Relaxed surfaces of Na2Ti4O9 (P-3c1)

Miller indices refer to the conventional cell with roughly a = 5.1 Å, c = 15.1 Å. A slab's termination, or an adsorbate's site, needn't be the most stable one. Unless it was free, the lattice is the bulk crystal's, which may come from another functional.

A (01-12) slab (12 Na, 54 O and 24 Ti atoms), relaxed in r2SCAN+rVV10:
90
Lattice="5.1373 0 0 0 17.2508 0 0 0 25.1365" pbc="T T F"
O 0.704 2.292 7.116
O 1.865 10.918 7.116
Na 2.599 1.051 7.617
Na 5.107 9.676 7.617
O 1.842 4.781 7.8
O 0.843 7.423 7.807
O 0.726 13.406 7.8
O 1.726 16.048 7.807
Ti 0.292 3.594 8.091
Ti 2.276 12.22 8.091
Ti 2.303 6.566 8.294
Ti 0.266 15.191 8.294
O 3.522 7.957 8.55
O 4.184 16.582 8.55
O 3.766 2.764 8.768
O 4.139 5.446 8.83
O 3.94 11.39 8.768
O 3.567 14.072 8.83
Ti 4.927 7.135 9.439
Ti 2.779 15.761 9.439
Ti 2.764 4.049 9.46
Ti 4.942 12.674 9.46
Na 0.058 1.066 9.583
Na 2.511 9.691 9.583
O 1.126 3.202 9.692
O 1.442 11.828 9.692
O 2.124 0.247 10.043
O 1.67 6.304 10.004
O 0.445 8.873 10.043
O 0.899 14.929 10.004
O 3.159 4.396 11.225
O 4.547 13.021 11.225
O 4.258 7.068 11.342
O 3.448 15.693 11.342
O 4.26 1.126 11.656
Na 0.036 3.401 11.689
O 3.446 9.752 11.656
Na 2.533 12.027 11.689
Ti 2.597 0.338 11.768
Ti 5.109 8.963 11.768
Ti 2.522 6.042 11.891
Ti 0.046 14.668 11.891
O 1.567 1.668 12.521
O 1.002 10.293 12.521
O 1.002 5.217 12.616
O 1.502 7.755 12.568
O 1.567 13.842 12.616
O 1.066 16.38 12.568
Ti 0.046 0.842 13.246
Ti 2.522 9.468 13.246
Na 2.533 3.483 13.447
Ti 5.109 6.547 13.369
Na 0.036 12.109 13.447
Ti 2.597 15.172 13.369
O 3.446 5.758 13.48
O 4.26 14.384 13.48
O 4.258 8.442 13.794
O 3.448 17.067 13.794
O 4.547 2.489 13.912
O 3.159 11.114 13.912
O 0.899 0.581 15.133
O 0.445 6.637 15.093
O 1.67 9.206 15.133
O 2.124 15.263 15.093
O 1.442 3.682 15.444
O 1.126 12.308 15.444
Na 2.511 5.819 15.554
Na 0.058 14.444 15.554
Ti 4.942 2.836 15.677
Ti 4.927 8.375 15.697
Ti 2.764 11.461 15.677
Ti 2.779 17 15.697
O 3.567 1.438 16.307
O 4.139 10.064 16.307
O 3.94 4.12 16.368
O 3.766 12.746 16.368
O 3.522 7.553 16.587
O 4.184 16.178 16.587
Ti 0.266 0.319 16.843
Ti 2.303 8.944 16.843
Ti 2.276 3.29 17.046
Ti 0.292 11.916 17.046
O 0.726 2.104 17.337
O 0.843 8.087 17.33
O 1.842 10.729 17.337
O 1.726 16.713 17.33
Na 5.107 5.834 17.52
Na 2.599 14.459 17.52
O 1.865 4.592 18.021
O 0.704 13.218 18.021

A (0001) slab (4 Na, 18 O and 8 Ti atoms), relaxed in r2SCAN+rVV10:
30
Lattice="5.1373 0 0 -2.5687 4.4491 0 0 0 28.7897" pbc="T T F"
Na 0 2.966 7.646
O 1.609 0.285 8.486
O 4.086 1.251 8.486
O 2.011 2.913 8.486
Ti 0 0 9.296
Ti 2.569 1.483 9.566
O 0.792 1.388 10.691
O -1.762 3.069 10.691
O 0.97 4.441 10.691
Ti 0 2.966 11.761
Ti 0 0 12.148
O -0.577 1.554 12.898
O 1.512 3.172 12.898
O -0.934 4.172 12.898
Na 2.569 1.483 13.987
Na 0 2.966 14.802
O 3.503 0.277 15.892
O 1.057 1.277 15.892
O 3.146 2.895 15.892
Ti 0 0 16.641
Ti 2.569 1.483 17.029
O 1.598 0.008 18.098
O 4.331 1.38 18.098
O 1.776 3.061 18.098
Ti 0 2.966 19.224
Ti 0 0 19.493
O 0.558 1.536 20.303
O -1.517 3.198 20.303
O 0.959 4.164 20.303
Na 2.569 1.483 21.143

A (10-12) slab (12 Na, 54 O and 24 Ti atoms), relaxed in r2SCAN+rVV10:
90
Lattice="5.1373 0 0 0 17.2508 0 0 0 26.8991" pbc="T T F"
O 4.07 8.492 7.36
O 3.636 17.117 7.36
Ti 0.031 0.486 8.168
Ti 2.538 9.112 8.168
O 1.65 7.574 8.259
O 0.919 16.199 8.259
O 1.613 1.405 8.546
O 0.956 10.03 8.546
Ti 5.122 8.233 8.867
Ti 2.584 16.859 8.867
Na 2.609 5.819 9.224
Na 5.097 14.444 9.224
O 3.112 3.676 9.431
O 4.594 12.302 9.431
O 4.152 0.779 9.672
O 3.554 9.404 9.672
O 4.561 6.778 9.766
O 3.145 15.403 9.766
Ti 2.563 2.25 10.182
Na 5.097 4.448 10.172
Ti 0.006 10.876 10.182
Na 2.609 13.074 10.172
O 1.769 0.06 10.828
O 0.8 8.685 10.828
O 0.943 2.618 10.983
O 1.626 11.244 10.983
O 1.518 5.984 11.208
O 1.051 14.609 11.208
Ti 5.124 1.101 11.559
Ti 0.056 7.126 11.631
Ti 2.582 9.726 11.559
Ti 2.513 15.752 11.631
O 3.618 2.106 11.78
O 4.088 10.731 11.78
O 4.209 5.452 12.048
O 3.497 14.077 12.048
O 3.378 7.906 12.283
O 4.328 16.532 12.283
Ti 2.625 5.988 12.657
Ti 5.081 14.614 12.657
Na 5.123 3.662 13.102
Na 2.583 12.288 13.102
O 0.548 1.282 13.299
O 2.021 9.907 13.299
O 0.941 7.201 13.45
O 1.627 15.826 13.45
O 2.021 4.495 13.6
O 0.548 13.12 13.6
Na 2.583 2.114 13.797
Na 5.123 10.74 13.797
Ti 2.625 8.414 14.242
Ti 5.081 17.039 14.242
O 3.378 6.496 14.616
O 4.328 15.121 14.616
O 3.497 0.325 14.851
O 4.209 8.95 14.851
O 4.088 3.671 15.12
O 3.618 12.296 15.12
Ti 2.582 4.676 15.34
Ti 0.056 7.276 15.268
Ti 5.124 13.301 15.34
Ti 2.513 15.901 15.268
O 1.518 8.418 15.691
O 1.051 17.044 15.691
O 1.626 3.158 15.916
O 0.943 11.784 15.916
O 0.8 5.717 16.071
O 1.769 14.342 16.071
Na 2.609 1.328 16.727
Ti 0.006 3.526 16.718
Na 5.097 9.953 16.727
Ti 2.563 12.152 16.718
O 4.561 7.624 17.133
O 3.145 16.25 17.133
O 3.554 4.998 17.227
O 4.152 13.623 17.227
O 4.594 2.1 17.468
O 3.112 10.725 17.468
Na 2.609 8.583 17.675
Na 5.097 17.209 17.675
Ti 5.122 6.169 18.032
Ti 2.584 14.794 18.032
O 0.956 4.372 18.353
O 1.613 12.997 18.353
O 1.65 6.828 18.64
O 0.919 15.453 18.64
Ti 2.538 5.29 18.731
Ti 0.031 13.916 18.731
O 4.07 5.91 19.539
O 3.636 14.535 19.539

A (11-23) slab (20 Na, 90 O and 40 Ti atoms), relaxed in r2SCAN+rVV10:
150
Lattice="8.8981 0 0 4.4491 16.6672 0 0 0 26.0535" pbc="T T F"
O 8.847 9.197 7.13
Ti 9.078 1.734 7.577
Na 12.063 13.26 7.654
O 4.889 16.619 7.763
Ti 10.092 8.023 7.871
O 3.316 11.065 7.881
O 9.943 6.223 7.986
O 6.133 10.632 8.019
Na 5.966 3.828 8.13
O 4.537 5.81 8.169
O 7.411 14.26 8.169
O 7.505 2.028 8.349
O 1.296 2.768 8.25
Ti 7.359 9.35 8.388
O 5.649 0.026 8.482
Na 2.722 4.569 8.532
Ti 4.38 9.868 8.475
O 3.08 0.021 8.574
O 4.133 2.727 8.555
O 7.246 5.66 8.635
O 5.949 8.19 8.583
O 2.851 8.44 8.573
Ti 8.928 15.18 8.732
Ti 6.064 15.467 8.693
O 4.842 14.02 8.816
O 10.19 13.89 8.866
O 8.817 8.014 9.192
Ti 5.564 6.429 9.321
Ti 4.27 1.289 9.398
Na 10.453 11.457 9.364
Na 7.125 12.329 9.389
Ti 8.7 6.094 9.507
Ti 7.088 0.605 9.66
O 7.766 10.035 10.101
O 4.219 9.85 10.28
O 5.662 4.753 10.453
O 5.887 1.509 10.559
Na 1.467 2.656 10.578
O 9.196 4.729 10.609
Ti 4.538 13.87 10.624
O 8.853 15.366 10.57
O 5.865 15.55 10.575
O 11.89 15.548 10.574
Ti 3.016 8.406 10.746
O 11.861 12.899 10.722
O 8.571 1.194 10.752
O 10.456 9.698 10.773
Ti 10.444 14.089 10.886
O 3.181 1.207 10.972
Na 7.389 3.375 10.979
O 2.88 4.633 10.97
O 4.383 6.996 10.952
O 10.388 7.111 11.032
Ti 8.913 8.794 10.996
O 7.663 6.999 11.072
O 9.188 12.672 11.081
O 5.796 12.751 11.16
Na 6.006 10.401 11.625
Ti 4.518 5.038 11.741
Ti 7.46 16.267 11.808
Ti 1.509 5.386 11.942
Ti 4.4 16.47 11.949
Na 11.849 11.095 12.074
O 3.249 8.761 12.54
O 4.461 14.456 12.635
O 1.523 0.216 12.805
Na 5.904 1.404 12.835
O 1.283 3.619 12.827
O 8.58 8.718 12.757
O 10.314 14.287 12.807
O 4.729 3.575 12.885
Ti 7.404 7.164 12.905
O 6.021 8.511 12.936
Ti 8.834 12.697 12.862
O 7.55 14.315 12.943
O 5.797 5.955 13.111
O 7.326 11.759 13.118
Ti 5.943 13.106 13.148
O 4.169 0.028 13.168
Na 2.994 2.2 13.219
O 7.375 3.388 13.248
O 3.033 5.983 13.246
Ti 4.513 7.574 13.192
O 12.065 16.651 13.226
O 4.767 11.553 13.296
O 8.886 5.815 13.418
O 10.098 11.51 13.513
Na 10.397 9.176 13.98
Ti 8.947 3.8 14.105
Ti 11.838 14.885 14.112
Ti 5.887 4.004 14.245
Ti 8.829 15.233 14.313
Na 7.341 9.87 14.428
O 7.551 7.52 14.893
O 4.159 7.599 14.972
O 11.858 13.159 15.021
O 5.684 13.272 14.982
Na 1.51 0.229 15.075
O 5.717 2.396 15.082
Ti 4.434 11.476 15.058
O 8.964 13.275 15.101
O 10.467 15.638 15.084
Ti 2.903 6.182 15.168
O 9.226 2.409 15.301
O 10.385 7.372 15.332
O 2.891 10.572 15.28
Ti 10.332 11.865 15.307
Ti 8.809 6.4 15.43
O 4.151 15.542 15.444
Na 7.431 0.947 15.476
O 3.011 2.095 15.495
O 1.458 4.722 15.479
O 7.482 4.721 15.478
O 4.495 4.905 15.483
O 7.685 15.518 15.601
O 9.128 10.42 15.774
O 5.581 10.235 15.953
Ti 1.81 2.998 16.393
Ti 4.647 14.177 16.546
Ti 4.629 2.315 16.655
Na 6.222 7.942 16.665
Na 2.894 8.814 16.689
Ti 7.783 13.842 16.732
O 4.53 12.257 16.861
O 8.505 6.251 17.238
O 3.157 6.38 17.188
Ti 4.419 5.091 17.322
Ti 7.283 4.804 17.361
O 6.102 14.611 17.418
O 4.765 0.877 17.499
O 5.818 3.583 17.48
O 10.497 11.83 17.48
O 7.398 12.081 17.471
Na 10.625 15.702 17.521
O 3.249 3.578 17.571
Ti 8.967 10.403 17.578
O 1.393 1.575 17.705
Ti 5.988 10.92 17.665
O 7.603 0.835 17.803
O 5.936 6.01 17.884
O 8.811 14.461 17.885
Na 7.381 16.443 17.923
O 7.214 9.639 18.034
O 12.302 14.047 18.068
O 10.031 9.206 18.173
Ti 12.154 12.248 18.182
O 8.458 3.652 18.291
Na 10.182 7.011 18.4
Ti 8.718 1.869 18.477
O 4.5 11.074 18.923

A (01-13) slab (16 Na, 72 O and 32 Ti atoms), relaxed in r2SCAN+rVV10 with the first 48 atoms held:
120
Lattice="5.1373 0 0 -2.5687 19.9139 0 0 0 28.9119" pbc="T T F"
Na 2.569 6.778 11.984
O 0.973 11.208 11.98
Na 2.569 15.638 11.976
O 3.503 4.558 12.363
Ti 0 12.992 12.367
O 1.512 8.721 12.504
O 4.339 1.816 12.605
Ti 0 3.812 12.664
O -0.578 14.779 12.655
Ti 2.569 10.138 12.946
O 3.367 12.134 13.005
O 0.578 19.085 12.955
O 1.057 5.229 13.106
Ti 2.569 0.958 13.243
O -0.934 9.392 13.247
O 1.596 2.742 13.631
Na 0 7.172 13.627
Na 2.569 18.226 13.634
Ti 2.569 4.526 14.018
O 1.635 16.006 14.014
O 1.057 0.255 14.155
O 3.147 6.313 14.306
O 0.798 13.264 14.256
Ti 0 15.26 14.315
Ti 0 1.672 14.597
O 1.991 10.619 14.606
O 4.339 3.668 14.656
O -1.057 16.677 14.757
O 3.503 0.926 14.898
Ti 2.569 12.406 14.894
Na 0 9.76 15.285
O -1.596 14.19 15.281
Na 0 18.62 15.277
O 0.934 7.54 15.665
Ti 2.569 15.974 15.669
O -1.057 11.703 15.806
O 1.771 4.798 15.907
Ti 2.569 6.794 15.966
O 1.991 17.761 15.957
Ti 0 13.12 16.248
O 0.578 2.153 16.257
O 0.798 15.116 16.307
O 3.625 8.211 16.408
Ti 0 3.94 16.545
O 1.635 12.374 16.549
Na 2.569 1.294 16.936
O 4.164 5.724 16.932
Na 2.569 10.154 16.928
O 1.681 9.888 7.375
O 1.911 4.818 7.672
O 0.705 7.332 7.889
Ti 0.193 9.164 8.025
O -0.963 10.62 8.003
Na -0.014 3.738 8.365
Ti 2.288 6.283 8.406
O 3.547 8.204 8.732
Na 0.012 12.436 8.715
Ti 2.706 10.048 8.921
O 0.888 1.545 9.02
O 3.942 5.565 9.244
O 2.078 11.828 9.298
O -1.891 16.321 9.277
O -0.718 18.87 9.489
Ti 2.36 0.786 9.639
O 3.564 2.21 9.646
Ti -0.194 6.958 9.662
O 0.839 9.279 9.746
Ti -2.284 17.787 10.002
O 1.448 6.186 10.055
Na -0.099 15.298 10.327
Na 2.531 4.098 10.362
O 1.59 19.7 10.373
Ti -0.15 1.598 10.658
O -0.933 13.053 10.692
O 1.2 17.084 10.848
O 3.405 10.31 10.941
O 0.482 3.351 10.966
Ti 2.57 12.259 10.981
O -0.62 7.65 11.31
Ti 0.195 18.476 11.273
O 1.736 0.837 11.381
O 1.499 13.689 11.42
Ti -0.02 9.413 11.604
O -1.443 17.668 11.646
Ti 0.02 7.519 17.308
O -1.126 19.178 17.266
O 3.638 3.242 17.491
O -1.736 16.095 17.531
O 0.62 9.282 17.602
Ti 2.374 18.37 17.639
Ti 2.567 4.673 17.931
O -0.482 13.581 17.946
O 1.732 6.622 17.971
O 1.369 19.762 18.064
O 0.933 3.879 18.22
Ti 0.15 15.334 18.254
O 0.979 17.146 18.539
Na 0.099 1.634 18.585
Na 2.607 12.834 18.55
O 3.689 10.746 18.857
Ti -0.285 19.059 18.91
O -0.839 7.653 19.166
Ti 0.194 9.974 19.25
O 1.574 14.722 19.266
Ti 2.777 16.146 19.273
O -1.851 17.975 19.423
O 1.891 0.61 19.635
O 3.059 5.104 19.614
O 1.195 11.367 19.668
O -0.888 15.387 19.892
Ti 2.431 6.884 19.991
Na -0.012 4.496 20.197
O 1.59 8.728 20.18
Ti 2.849 10.649 20.506
Na 0.014 13.194 20.547
O 0.963 6.311 20.909
Ti -0.193 7.768 20.887
O -0.705 9.6 21.023
O 3.227 12.114 21.24
O 3.456 7.044 21.537

A (10-10) slab (12 Na, 54 O and 24 Ti atoms), relaxed in r2SCAN+rVV10:
90
Lattice="5.1373 0 0 0 14.7789 0 0 0 28.1672" pbc="T T F"
O 1.655 11.387 7.359
O 3.677 5.723 7.515
O 1.654 3.83 7.591
Ti 0.146 4.858 7.839
Ti 5.122 11.203 7.926
O 3.9 12.574 7.947
Na 2.818 1.651 8.354
O 4.565 9.608 8.638
O 1.093 6.044 8.729
O 0.653 1.358 8.842
Na 2.766 7.964 8.84
Ti 2.687 4.84 8.851
O 4.351 3.782 9.01
Ti 2.473 12.096 9.031
O 0.59 11.677 9.578
Ti 0.239 2.378 10.128
Na 5.096 14.177 10.082
O 2.283 13.497 10.168
O 3.159 6.012 10.309
O 1.91 3.663 10.434
O 3.723 1.471 10.505
Na 0.074 6.977 10.482
O 1.437 8.931 10.491
Ti 5.12 10.03 10.496
O 3.185 11.142 10.486
O 4.072 8.83 11.445
O 1.078 1.434 11.547
Ti 2.686 2.223 11.775
Ti 2.625 5.138 11.829
Ti 2.668 12.608 11.837
Ti 2.469 9.65 11.949
O 4.146 3.727 11.989
O 0.889 10.965 11.993
O 0.959 5.851 12.138
O 4.261 13.3 12.108
O 3.64 5.919 13.13
O 1.535 13.268 13.115
O 3.343 11.071 13.167
Na 0.042 0.408 13.264
O 1.754 3.681 13.262
Ti 5.124 4.71 13.262
Na 5.092 7.796 13.34
O 3.193 1.51 13.413
O 1.989 8.808 13.405
Ti 0.053 12.134 13.434
Ti 2.516 2.645 14.733
O 0.579 5.971 14.762
Na 2.614 6.983 14.827
O 4.513 13.269 14.754
Ti 2.582 10.069 14.905
O 0.814 11.098 14.905
Na 2.526 14.371 14.903
O 4.363 3.708 15
O 4.066 8.86 15.037
O 1.034 1.51 15.053
O 1.61 8.928 16.029
O 3.445 1.479 16.059
O 1.679 3.814 16.174
Ti 0.099 5.129 16.218
O 3.56 11.052 16.178
Ti 5.038 2.171 16.33
Ti 5.081 9.641 16.338
Ti 5.02 12.556 16.392
O 1.491 13.345 16.621
O 3.634 5.949 16.723
O 4.521 3.637 17.681
Ti 2.586 4.749 17.672
O 1.132 5.848 17.677
Na 2.495 7.802 17.685
O 0.659 11.116 17.733
O 3.983 13.308 17.662
O 4.547 8.766 17.859
O 0.285 1.282 18
Ti 2.33 12.401 18.039
Na 2.61 0.602 18.085
O 1.979 3.101 18.589
Ti 0.095 2.683 19.137
O 3.355 10.996 19.158
Na 4.94 6.814 19.327
Ti 5.019 9.938 19.317
O 1.916 13.421 19.325
O 1.475 8.735 19.438
O 3.141 5.171 19.529
Na 4.888 13.128 19.813
O 3.806 2.205 20.22
Ti 2.584 3.576 20.242
Ti 2.423 9.921 20.329
O 0.915 10.949 20.576
O 4.029 9.056 20.652
O 0.914 3.392 20.809

A (10-13) slab (16 Na, 72 O and 32 Ti atoms), relaxed in r2SCAN+rVV10:
120
Lattice="5.1373 0 0 2.5687 19.9139 0 0 0 31.2185" pbc="T T F"
O 6.18 19.069 7.406
O 3.46 17.963 8.135
Ti 2.575 19.502 8.316
O 1.587 0.433 8.849
Ti 5.123 18.529 8.848
Na 2.536 16.061 8.897
O 4.076 7.717 9.035
O 5.742 16.951 9.455
O 1.655 6.621 9.741
O 6.704 19.536 9.848
Ti 2.542 8.147 9.944
O 3.088 2.519 10.159
Na 2.606 4.688 10.347
Ti 5.128 7.151 10.476
O 6.105 8.999 10.485
Ti 2.551 0.968 10.621
O 3.647 15.813 10.759
O 4.32 18.582 10.831
Na 5.091 3.148 11
O 4.558 5.546 11.042
Ti 5.105 16.854 11.285
O 6.125 15.204 11.439
O 0.93 1.177 11.467
O 3.564 8.165 11.476
Ti 2.544 19.479 11.747
O 4.644 11.1 11.828
Na 5.095 13.328 12.053
O 3.611 0.52 12.159
Ti 5.159 9.528 12.245
Ti 2.551 15.612 12.208
O 6.919 17.58 12.151
O 1.506 4.46 12.313
O 5.94 7.21 12.45
Na 2.628 11.648 12.71
Ti 5.192 5.514 12.95
O 3.113 13.981 12.862
O 4.203 3.811 13.042
O 1.633 9.698 13.117
O 4.179 16.667 13.167
Ti 2.606 8.101 13.372
O 3.125 19.376 13.509
Na 5.155 1.854 13.668
O 3.38 6.182 13.732
Ti 2.602 4.186 13.752
O 4.096 9.061 13.787
O 6.159 12.956 14.051
Ti 2.553 17.74 14.129
Na 2.597 0.215 14.182
O 6.909 15.752 14.206
O 2.012 2.59 14.437
O 0.974 5.269 14.729
Ti 2.545 13.926 14.663
O 3.468 12.253 14.815
O 6.065 18.128 14.841
Ti 5.119 16.484 14.982
O 2.03 7.95 15.127
Na 2.575 10.277 15.448
O 4.318 14.62 15.446
Ti 5.096 12.656 15.492
O 4.095 1.498 15.634
O 3.611 17.456 15.585
Ti 2.61 6.298 15.726
O 3.388 4.334 15.772
Na 5.131 8.677 15.771
O 5.676 11.004 16.092
Ti 2.587 2.47 16.237
O 1.641 0.826 16.378
O 4.238 6.701 16.403
O 6.732 13.685 16.489
Ti 5.161 5.028 16.555
O 5.694 16.364 16.782
O 0.797 3.202 17.013
Na 5.109 18.739 17.037
Ti 5.153 1.214 17.09
O 1.547 5.998 17.168
O 3.61 9.893 17.431
O 4.326 12.772 17.486
Ti 5.104 14.768 17.467
Na 2.551 17.1 17.551
O 7.149 19.492 17.709
Ti 5.1 10.853 17.847
O 3.527 2.287 18.051
O 6.073 9.256 18.102
O 3.503 15.143 18.176
Ti 2.514 13.44 18.269
O 4.593 4.973 18.357
Na 5.078 7.306 18.508
O 1.766 11.744 18.768
O 6.2 14.494 18.905
Ti 5.155 3.342 19.011
Ti 2.547 9.426 18.973
O 0.787 1.374 19.068
O 4.095 18.434 19.059
Na 2.611 5.626 19.166
O 3.062 7.854 19.391
Ti 2.593 19.389 19.471
O 4.142 10.789 19.742
O 1.581 3.75 19.78
O 6.776 17.777 19.751
Ti 2.601 2.1 19.934
O 3.148 13.408 20.177
Na 2.615 15.806 20.219
O 3.386 0.372 20.387
O 4.059 3.141 20.459
Ti 5.155 17.986 20.597
O 1.601 9.955 20.734
Ti 2.578 11.803 20.743
Na 5.1 14.266 20.871
O 4.618 16.435 21.059
Ti 5.164 10.807 21.274
O 3.571 19.331 21.37
O 6.051 12.333 21.478
O 1.964 2.002 21.763
O 3.63 11.237 22.183
Na 5.17 2.893 22.322
Ti 2.583 0.425 22.37
O 6.119 18.521 22.37
Ti 2.562 19.366 22.902
O 4.246 0.991 23.083
O 4.094 19.799 23.812

A (10-11) slab (12 Na, 54 O and 24 Ti atoms), relaxed in r2SCAN+rVV10:
90
Lattice="5.1373 0 0 2.5687 15.434 0 0 0 29.1842" pbc="T T F"
O 3.671 0.767 7.329
Ti 5.207 1.559 7.965
O 1.646 2.546 8.113
O 0.955 0.086 8.418
O 3.195 4.985 8.492
Na 5.309 5.818 8.713
Ti 2.619 0.878 8.857
O 4.187 2.2 9.357
O 1.386 7.838 9.372
Ti 2.626 3.769 9.501
Na 2.55 14.049 9.777
Ti 5.058 8.718 10.087
O 3.454 9.63 10.145
O 5.744 15.111 10.077
O 0.966 4.301 10.177
O 4.19 7.195 10.467
O 2.013 12.03 10.51
O 1.79 1.764 10.655
Ti 2.508 7.926 10.909
Na 5.177 12.957 11.029
Ti 5.169 2.959 11.095
O 3.646 3.959 11.118
O 6.121 9.294 11.441
Ti 2.564 10.83 11.588
O 3.645 14.675 11.667
Ti 2.541 0.46 11.807
Na 5.125 5.715 11.9
O 1.948 6.783 12.146
O 4.195 11.368 12.249
O 4.352 1.357 12.264
O 6.093 14.356 12.607
O 3.366 8.848 12.691
O 0.589 3.536 12.753
Na 2.595 4.534 13.057
Ti 2.534 15.03 13.063
Ti 5.141 10.041 13.21
O 6.651 11.069 13.175
O 1.661 0.952 13.561
O 4.061 6.34 13.76
Ti 2.613 7.538 13.882
Ti 5.092 2.332 14.02
Na 5.164 12.89 14.054
O 5.925 8.463 14.327
O 3.138 13.807 14.351
O 3.523 3.01 14.515
O 1.614 6.011 14.669
O 4.568 10.648 14.834
O 4.35 0.559 14.857
Na 2.542 11.565 15.13
Ti 5.183 6.69 15.164
Ti 2.524 1.484 15.302
O 1.077 2.681 15.424
O 3.476 8.069 15.624
O 6.192 13.386 16.009
Ti 2.565 14.415 15.974
Na 2.543 4.487 16.127
Ti 5.172 9.425 16.121
O 4.549 5.485 16.431
O 1.771 0.174 16.493
O 6.751 10.099 16.578
O 5.922 7.664 16.92
O 3.511 13.088 16.935
O 3.19 2.239 17.038
Na 5.15 3.306 17.284
Ti 2.596 8.562 17.378
O 4.061 9.78 17.517
Ti 5.142 13.625 17.596
O 6.722 15.161 17.743
O 1.491 5.062 18.066
Ti 5.105 6.062 18.089
Na 2.529 11.499 18.156
Ti 2.629 1.095 18.276
O 3.347 7.258 18.529
O 0.947 1.826 18.717
O 5.693 12.425 18.674
O 4.171 4.72 19.007
O 4.252 14.825 19.039
Ti 0.079 0.304 19.097
O 1.962 9.345 19.107
Na 5.156 10.407 19.407
Ti 2.512 5.253 19.683
O 3.751 1.183 19.812
O 6.088 6.821 19.828
Ti 2.518 8.144 20.327
Na 4.966 3.203 20.471
O 1.942 4.036 20.693
O 4.183 8.935 20.766
O 3.491 6.475 21.071
Ti 5.068 7.463 21.219
O 1.466 8.255 21.855
